Relaxed structures from a DFT study of interstitial Ge at the 30° Shockley partial in Ge (Fd-3m)

They can include metastable forms and reference structures, such as a clean host or a free molecule. Learned potentials proposed many of the starting structures, and made any amorphous part.

The defect in the dipole's cell (Ge577), relaxed in r2SCAN:
577
Lattice="21.4749 -19.7064 0.976 20.3655 19.7064 -0.8394 0 0 16.0607" pbc="T T T"
Ge 12.515 9.408 -0.342
Ge 28.77 10.252 -0.281
Ge 17.228 6.135 -0.164
Ge 26.493 6.964 -0.197
Ge 19.526 9.413 -0.151
Ge 26.47 9.413 -0.202
Ge 14.857 10.213 -0.225
Ge 14.883 12.678 -0.203
Ge 21.945 2.859 -0.058
Ge 17.281 3.679 -0.096
Ge 24.248 3.685 -0.085
Ge 24.189 6.139 -0.141
Ge 19.548 6.954 -0.137
Ge 21.845 10.231 -0.147
Ge 21.85 12.69 -0.115
Ge 17.216 13.509 -0.126
Ge 24.166 13.511 -0.143
Ge 24.201 15.968 -0.075
Ge 17.273 15.972 -0.045
Ge 19.613 16.805 -0.02
Ge 15.198 0.401 0.072
Ge 22.037 0.403 0.053
Ge 12.933 -0.432 0.154
Ge 12.967 -2.901 0.288
Ge 26.881 -2.867 0.256
Ge 29.325 -6.957 0.421
Ge 10.744 -6.3 0.466
Ge 31.662 -6.105 0.523
Ge 10.737 -3.894 0.462
Ge 31.662 -3.608 0.455
Ge 8.407 -7.023 0.584
Ge 6.137 -2.898 0.702
Ge 34.034 -2.853 0.864
Ge 6.198 -0.413 0.878
Ge 3.942 0.425 0.98
Ge 41.278 -0.428 1.126
Ge 38.989 0.415 1.191
Ge 4.234 2.882 1.206
Ge 6.603 3.681 1.282
Ge 34.286 -0.41 1.361
Ge 6.647 6.147 1.368
Ge 34.572 3.76 1.525
Ge 34.589 6.203 1.555
Ge 8.996 6.929 1.578
Ge 11.345 10.251 1.635
Ge 32.249 3.044 1.693
Ge 13.713 6.129 1.745
Ge 29.956 7.016 1.677
Ge 29.942 9.453 1.699
Ge 9.596 -0.654 1.794
Ge 11.435 2.805 1.753
Ge 13.756 3.664 1.831
Ge 27.665 6.161 1.799
Ge 16.043 6.95 1.825
Ge 16.03 9.413 1.803
Ge 25.313 10.226 1.818
Ge 25.311 12.676 1.844
Ge 18.461 2.857 1.936
Ge 25.422 2.867 1.923
Ge 20.773 3.678 1.939
Ge 27.716 3.709 1.854
Ge 20.715 6.134 1.88
Ge 23.027 6.953 1.869
Ge 23.002 9.408 1.857
Ge 18.358 10.232 1.853
Ge 18.371 12.695 1.886
Ge 20.697 13.515 1.902
Ge 30.058 -0.407 1.982
Ge 25.531 0.41 2.004
Ge 20.745 15.975 1.979
Ge 23.069 16.804 1.958
Ge 16.286 -0.422 2.133
Ge 23.238 -0.419 2.051
Ge 11.747 0.379 2.134
Ge 18.587 0.404 2.089
Ge 18.765 -16.818 2.204
Ge 21.087 -15.987 2.179
Ge 21.066 -3.692 2.207
Ge 16.42 -2.877 2.225
Ge 23.378 -2.873 2.208
Ge 32.216 0.66 2.156
Ge 21.137 -13.528 2.253
Ge 16.527 -12.684 2.314
Ge 23.464 -12.712 2.267
Ge 23.479 -10.25 2.297
Ge 16.525 -10.234 2.337
Ge 18.837 -9.418 2.296
Ge 25.808 -9.439 2.343
Ge 18.812 -6.964 2.281
Ge 25.794 -6.975 2.32
Ge 14.171 -6.163 2.349
Ge 21.125 -6.148 2.268
Ge 14.127 -3.71 2.293
Ge 28.072 -3.689 2.308
Ge 28.121 -6.157 2.399
Ge 9.578 -3.009 2.436
Ge 30.39 -2.835 2.381
Ge 30.49 -10.293 2.507
Ge 11.896 -9.459 2.465
Ge 11.88 -7.02 2.485
Ge 32.837 -6.973 2.567
Ge 7.252 -6.219 2.612
Ge 7.273 -3.78 2.655
Ge 35.194 -6.206 2.765
Ge 35.238 -3.749 2.832
Ge 7.573 0.371 2.802
Ge 37.594 -2.905 2.947
Ge 2.825 -0.429 2.981
Ge 0.541 0.416 3.046
Ge 37.85 -0.44 3.193
Ge 7.8 2.818 3.273
Ge 35.581 0.386 3.359
Ge 35.69 2.878 3.501
Ge 10.175 6.073 3.623
Ge 33.434 7.008 3.581
Ge 10.172 3.577 3.686
Ge 31.131 3.871 3.719
Ge 31.098 6.282 3.691
Ge 12.511 6.928 3.724
Ge 12.514 9.412 3.676
Ge 28.787 10.239 3.736
Ge 26.506 6.967 3.819
Ge 26.478 9.418 3.814
Ge 14.852 10.228 3.798
Ge 14.87 12.698 3.827
Ge 14.951 2.849 3.883
Ge 28.881 2.9 3.853
Ge 17.274 3.673 3.921
Ge 24.255 3.682 3.928
Ge 17.22 6.132 3.851
Ge 24.201 6.138 3.873
Ge 19.542 6.952 3.879
Ge 19.524 9.412 3.862
Ge 21.844 10.232 3.867
Ge 21.856 12.692 3.897
Ge 17.207 13.514 3.897
Ge 24.175 13.512 3.869
Ge 24.22 15.971 3.934
Ge 28.871 0.433 3.957
Ge 21.952 2.86 3.956
Ge 17.254 15.978 3.981
Ge 19.593 16.809 4.001
Ge 19.793 -0.416 4.087
Ge 26.619 -0.418 4.057
Ge 15.073 0.398 4.121
Ge 22.091 0.406 4.062
Ge 22.224 -16.818 4.176
Ge 17.631 -15.983 4.234
Ge 24.562 -15.992 4.197
Ge 17.594 -3.695 4.232
Ge 24.558 -3.699 4.24
Ge 19.896 -2.871 4.203
Ge 12.765 -0.457 4.233
Ge 17.667 -13.523 4.302
Ge 24.618 -13.532 4.276
Ge 19.985 -12.703 4.271
Ge 26.956 -12.727 4.341
Ge 19.992 -10.243 4.3
Ge 22.313 -9.428 4.301
Ge 15.344 -6.969 4.344
Ge 22.292 -6.97 4.285
Ge 24.614 -6.157 4.312
Ge 17.65 -6.148 4.289
Ge 12.969 -2.904 4.31
Ge 26.872 -2.865 4.278
Ge 13.071 -10.266 4.44
Ge 26.978 -10.26 4.365
Ge 15.367 -9.417 4.354
Ge 29.314 -6.981 4.434
Ge 29.314 -9.457 4.485
Ge 10.697 -6.172 4.488
Ge 31.646 -6.148 4.534
Ge 10.681 -3.71 4.493
Ge 31.634 -3.67 4.452
Ge 8.404 -7.021 4.602
Ge 6.18 -2.928 4.708
Ge 32.227 0.573 4.67
Ge 34.005 -2.97 4.801
Ge 6.394 -0.461 4.824
Ge 4.092 0.404 4.944
Ge 41.217 -0.424 5.177
Ge 38.932 0.431 5.246
Ge 4.255 2.873 5.209
Ge 34.31 -0.59 5.276
Ge 6.615 3.673 5.278
Ge 6.656 6.142 5.373
Ge 34.611 3.756 5.548
Ge 32.331 2.886 5.622
Ge 34.589 6.201 5.566
Ge 9.001 6.928 5.59
Ge 29.957 7.014 5.735
Ge 29.944 9.452 5.737
Ge 11.342 10.253 5.654
Ge 11.403 2.787 5.783
Ge 13.702 6.117 5.765
Ge 27.665 6.156 5.823
Ge 16.035 6.941 5.841
Ge 16.027 9.406 5.816
Ge 25.312 10.222 5.833
Ge 30.243 -0.39 5.856
Ge 18.465 2.859 5.948
Ge 25.419 2.866 5.944
Ge 13.738 3.646 5.851
Ge 27.711 3.702 5.861
Ge 20.717 6.135 5.892
Ge 23.029 6.952 5.879
Ge 23.001 9.406 5.87
Ge 18.356 10.227 5.866
Ge 18.375 12.69 5.896
Ge 25.305 12.671 5.865
Ge 20.701 13.515 5.912
Ge 20.776 3.679 5.951
Ge 20.752 15.976 5.984
Ge 23.079 16.806 5.962
Ge 16.324 -0.423 6.098
Ge 23.227 -0.419 6.104
Ge 18.613 0.406 6.071
Ge 25.519 0.41 6.075
Ge 18.765 -16.798 6.225
Ge 21.089 -15.978 6.198
Ge 21.066 -3.691 6.224
Ge 16.425 -2.878 6.231
Ge 23.377 -2.873 6.227
Ge 21.139 -13.516 6.271
Ge 16.529 -12.679 6.324
Ge 23.465 -12.7 6.284
Ge 23.484 -10.238 6.313
Ge 18.839 -9.414 6.313
Ge 18.811 -6.961 6.3
Ge 25.806 -6.962 6.336
Ge 21.125 -6.146 6.286
Ge 14.133 -3.714 6.314
Ge 28.104 -3.665 6.322
Ge 11.572 0.352 6.258
Ge 16.525 -10.23 6.351
Ge 11.897 -9.462 6.448
Ge 25.814 -9.428 6.36
Ge 11.885 -7.026 6.445
Ge 14.177 -6.167 6.357
Ge 28.138 -6.139 6.41
Ge 30.442 -2.816 6.387
Ge 30.49 -10.293 6.523
Ge 32.83 -6.971 6.589
Ge 7.245 -6.224 6.634
Ge 9.545 -3.001 6.584
Ge 7.25 -3.788 6.704
Ge 35.175 -6.181 6.805
Ge 35.186 -3.71 6.866
Ge 2.89 -0.426 6.937
Ge 7.387 0.409 6.926
Ge 37.541 -2.886 6.959
Ge 0.605 0.419 7.012
Ge 37.704 -0.409 7.219
Ge 9.525 -0.649 7.258
Ge 33.046 0.421 7.307
Ge 7.764 2.841 7.306
Ge 35.5 0.685 7.506
Ge 35.78 3.082 7.581
Ge 10.167 6.077 7.643
Ge 33.43 7.016 7.591
Ge 10.154 3.584 7.708
Ge 31.162 3.68 7.682
Ge 31.142 6.151 7.692
Ge 12.506 6.929 7.741
Ge 12.514 9.411 7.691
Ge 28.772 10.25 7.749
Ge 26.497 6.959 7.836
Ge 26.473 9.409 7.83
Ge 14.854 10.223 7.811
Ge 14.878 12.691 7.836
Ge 29.094 0.44 7.919
Ge 14.965 2.848 7.894
Ge 28.871 2.888 7.866
Ge 17.28 3.681 7.933
Ge 24.25 3.683 7.944
Ge 17.226 6.138 7.865
Ge 24.191 6.137 7.89
Ge 19.547 6.955 7.892
Ge 19.525 9.414 7.878
Ge 21.844 10.232 7.882
Ge 21.849 12.691 7.913
Ge 17.212 13.519 7.899
Ge 24.164 13.511 7.886
Ge 21.946 2.858 7.972
Ge 17.261 15.986 7.971
Ge 24.199 15.969 7.954
Ge 19.605 16.812 8.003
Ge 19.747 -0.419 8.113
Ge 26.78 -0.411 8.05
Ge 15.197 0.401 8.102
Ge 22.045 0.402 8.088
Ge 22.237 -16.815 8.185
Ge 24.575 -15.99 8.202
Ge 17.586 -3.693 8.249
Ge 19.889 -2.873 8.219
Ge 12.932 -0.432 8.184
Ge 17.713 -15.878 8.264
Ge 24.627 -13.528 8.285
Ge 17.708 -13.445 8.32
Ge 20.017 -12.654 8.289
Ge 20.016 -10.208 8.317
Ge 22.332 -9.404 8.318
Ge 22.308 -6.951 8.3
Ge 17.639 -6.148 8.307
Ge 24.629 -6.141 8.326
Ge 24.572 -3.684 8.254
Ge 12.967 -2.902 8.318
Ge 26.894 -2.863 8.29
Ge 26.968 -12.726 8.351
Ge 26.988 -10.254 8.379
Ge 15.361 -9.425 8.371
Ge 15.333 -6.975 8.362
Ge 13.05 -10.244 8.454
Ge 29.325 -9.439 8.501
Ge 29.33 -6.953 8.453
Ge 10.745 -6.303 8.493
Ge 10.738 -3.896 8.491
Ge 31.66 -3.603 8.488
Ge 8.408 -7.025 8.614
Ge 31.668 -6.102 8.558
Ge 6.136 -2.897 8.732
Ge 34.04 -2.884 8.913
Ge 6.197 -0.412 8.907
Ge 3.942 0.427 9.007
Ge 41.271 -0.42 9.139
Ge 38.984 0.435 9.191
Ge 4.233 2.885 9.236
Ge 6.602 3.683 9.313
Ge 6.648 6.15 9.4
Ge 34.273 -0.482 9.517
Ge 34.564 3.821 9.578
Ge 34.578 6.248 9.598
Ge 8.998 6.934 9.61
Ge 32.286 2.955 9.731
Ge 29.961 7.004 9.698
Ge 29.944 9.445 9.725
Ge 11.348 10.258 9.67
Ge 9.595 -0.655 9.825
Ge 11.435 2.805 9.784
Ge 13.713 6.128 9.775
Ge 27.67 6.149 9.831
Ge 16.03 9.413 9.834
Ge 25.313 10.225 9.846
Ge 13.755 3.664 9.861
Ge 27.714 3.693 9.886
Ge 20.714 6.134 9.909
Ge 16.042 6.95 9.856
Ge 23.027 6.953 9.897
Ge 23.002 9.408 9.885
Ge 18.356 10.235 9.88
Ge 18.37 12.699 9.911
Ge 25.311 12.676 9.873
Ge 20.696 13.518 9.93
Ge 30.112 -0.4 10.033
Ge 25.557 0.407 10.036
Ge 18.461 2.857 9.964
Ge 25.42 2.863 9.953
Ge 20.772 3.678 9.968
Ge 20.742 15.977 10.003
Ge 23.067 16.806 9.984
Ge 23.256 -0.418 10.083
Ge 18.586 0.404 10.117
Ge 18.786 -16.798 10.239
Ge 21.106 -15.979 10.216
Ge 21.069 -3.688 10.238
Ge 23.382 -2.871 10.239
Ge 16.286 -0.423 10.162
Ge 11.746 0.379 10.165
Ge 21.146 -13.517 10.284
Ge 16.532 -12.669 10.348
Ge 23.472 -12.704 10.298
Ge 23.486 -10.242 10.328
Ge 18.841 -9.409 10.328
Ge 18.814 -6.957 10.313
Ge 21.128 -6.143 10.299
Ge 14.127 -3.711 10.323
Ge 28.086 -3.684 10.343
Ge 16.42 -2.877 10.255
Ge 16.528 -10.223 10.371
Ge 25.814 -9.432 10.375
Ge 25.801 -6.968 10.351
Ge 14.171 -6.165 10.379
Ge 28.13 -6.149 10.431
Ge 30.406 -2.826 10.423
Ge 30.493 -10.286 10.539
Ge 11.895 -9.459 10.493
Ge 11.879 -7.021 10.513
Ge 9.578 -3.011 10.465
Ge 32.259 0.607 10.495
Ge 32.846 -6.963 10.602
Ge 7.252 -6.218 10.64
Ge 7.272 -3.779 10.684
Ge 35.2 -6.196 10.821
Ge 7.571 0.371 10.832
Ge 35.25 -3.733 10.898
Ge 37.606 -2.898 10.977
Ge 2.822 -0.428 11.005
Ge 0.538 0.419 11.067
Ge 37.903 -0.437 11.209
Ge 7.8 2.819 11.303
Ge 35.665 0.434 11.372
Ge 35.706 2.917 11.515
Ge 33.425 7.033 11.622
Ge 10.172 3.577 11.716
Ge 31.114 3.867 11.705
Ge 10.176 6.073 11.654
Ge 31.097 6.28 11.716
Ge 12.517 9.412 11.708
Ge 12.512 6.928 11.755
Ge 26.506 6.965 11.846
Ge 26.477 9.417 11.842
Ge 14.856 10.221 11.835
Ge 28.786 10.239 11.759
Ge 14.951 2.848 11.912
Ge 28.878 2.885 11.89
Ge 17.275 3.671 11.95
Ge 17.221 6.129 11.879
Ge 24.2 6.138 11.902
Ge 19.541 6.953 11.907
Ge 19.524 9.413 11.89
Ge 21.844 10.234 11.896
Ge 14.878 12.69 11.866
Ge 21.855 12.693 11.925
Ge 17.212 13.513 11.927
Ge 24.174 13.513 11.898
Ge 28.909 0.413 12.008
Ge 21.951 2.86 11.985
Ge 24.253 3.682 11.956
Ge 17.268 15.976 12.01
Ge 24.218 15.973 11.962
Ge 19.604 16.806 12.032
Ge 19.793 -0.415 12.114
Ge 26.642 -0.418 12.098
Ge 22.091 0.406 12.086
Ge 22.23 -16.816 12.213
Ge 24.567 -15.988 12.232
Ge 19.896 -2.87 12.233
Ge 15.073 0.397 12.15
Ge 17.646 -15.964 12.268
Ge 17.677 -13.508 12.334
Ge 24.623 -13.526 12.309
Ge 19.993 -12.694 12.302
Ge 19.997 -10.237 12.331
Ge 22.317 -9.424 12.332
Ge 22.294 -6.966 12.316
Ge 24.616 -6.155 12.342
Ge 17.65 -6.145 12.321
Ge 17.593 -3.693 12.263
Ge 24.56 -3.697 12.271
Ge 12.969 -2.905 12.34
Ge 26.874 -2.866 12.308
Ge 12.765 -0.458 12.262
Ge 26.963 -12.717 12.373
Ge 26.988 -10.247 12.397
Ge 15.367 -9.413 12.388
Ge 15.344 -6.966 12.377
Ge 13.065 -10.247 12.477
Ge 29.327 -9.437 12.517
Ge 29.336 -6.953 12.466
Ge 10.697 -6.173 12.518
Ge 10.68 -3.711 12.523
Ge 31.688 -3.606 12.496
Ge 8.403 -7.021 12.629
Ge 31.675 -6.102 12.566
Ge 6.178 -2.928 12.737
Ge 34.077 -2.858 12.891
Ge 6.391 -0.461 12.854
Ge 4.087 0.405 12.973
Ge 32.304 0.644 13.036
Ge 41.234 -0.428 13.205
Ge 4.257 2.873 13.243
Ge 34.447 -0.425 13.324
Ge 38.954 0.418 13.28
Ge 6.618 3.673 13.31
Ge 6.658 6.144 13.404
Ge 34.587 3.786 13.544
Ge 32.289 3.008 13.642
Ge 34.593 6.223 13.597
Ge 9.003 6.932 13.62
Ge 11.347 10.261 13.684
Ge 11.404 2.786 13.813
Ge 13.703 6.113 13.795
Ge 29.949 7.022 13.756
Ge 16.033 9.395 13.847
Ge 29.94 9.458 13.763
Ge 13.738 3.644 13.881
Ge 27.705 3.703 13.891
Ge 20.716 6.136 13.921
Ge 27.66 6.157 13.852
Ge 16.038 6.933 13.871
Ge 23.029 6.953 13.908
Ge 23 9.407 13.899
Ge 18.359 10.225 13.897
Ge 25.311 10.224 13.861
Ge 18.378 12.688 13.927
Ge 25.304 12.673 13.894
Ge 20.704 13.513 13.944
Ge 30.243 -0.376 13.956
Ge 18.465 2.859 13.978
Ge 25.413 2.867 13.973
Ge 20.775 3.68 13.981
Ge 20.758 15.973 14.017
Ge 23.082 16.806 13.995
Ge 16.323 -0.423 14.128
Ge 23.218 -0.42 14.129
Ge 18.612 0.406 14.099
Ge 25.505 0.41 14.096
Ge 21.084 -15.982 14.233
Ge 18.759 -16.813 14.258
Ge 21.136 -13.523 14.302
Ge 23.463 -12.703 14.316
Ge 23.482 -10.241 14.344
Ge 18.839 -9.415 14.344
Ge 18.811 -6.962 14.331
Ge 21.123 -6.147 14.316
Ge 14.133 -3.712 14.345
Ge 21.063 -3.692 14.254
Ge 16.425 -2.877 14.262
Ge 23.373 -2.874 14.256
Ge 11.572 0.351 14.288
Ge 16.534 -12.676 14.356
Ge 16.527 -10.228 14.384
Ge 25.813 -9.429 14.391
Ge 25.805 -6.963 14.365
Ge 14.176 -6.164 14.389
Ge 28.137 -6.139 14.441
Ge 28.099 -3.668 14.352
Ge 30.433 -2.811 14.42
Ge 11.893 -9.455 14.486
Ge 11.883 -7.021 14.48
Ge 30.495 -10.288 14.553
Ge 32.838 -6.959 14.618
Ge 9.544 -3.002 14.614
Ge 7.244 -6.225 14.663
Ge 7.249 -3.788 14.733
Ge 35.183 -6.17 14.835
Ge 35.223 -3.696 14.919
Ge 37.584 -2.892 15.001
Ge 2.89 -0.427 14.971
Ge 7.386 0.409 14.956
Ge 0.603 0.415 15.051
Ge 9.524 -0.65 15.288
Ge 37.759 -0.423 15.27
Ge 7.766 2.84 15.337
Ge 35.469 0.44 15.413
Ge 35.663 2.909 15.531
Ge 33.432 7.015 15.627
Ge 10.155 3.582 15.738
Ge 31.141 3.737 15.709
Ge 10.167 6.075 15.672
Ge 31.129 6.19 15.723
Ge 12.506 6.926 15.769
Ge 14.966 2.848 15.925
Ge 28.865 2.894 15.897
Ge 29.037 0.441 15.958
Ge 19.741 -0.419 16.142
Ge 26.738 -0.414 16.078
Ge 22.235 -16.819 16.218
Ge 24.573 -15.993 16.234
Ge 19.888 -2.873 16.25
Ge 17.619 -15.981 16.288
Ge 24.626 -13.531 16.316
Ge 19.981 -12.702 16.319
Ge 19.994 -10.243 16.346
Ge 22.314 -9.427 16.348
Ge 22.296 -6.968 16.329
Ge 17.639 -6.148 16.337
Ge 17.585 -3.693 16.28
Ge 24.561 -3.693 16.282
Ge 17.663 -13.521 16.35
Ge 26.967 -12.728 16.382
Ge 26.986 -10.256 16.409
Ge 15.36 -9.424 16.402
Ge 15.333 -6.974 16.394
Ge 24.618 -6.153 16.355
Ge 13.051 -10.244 16.488
Ge 29.324 -9.442 16.531
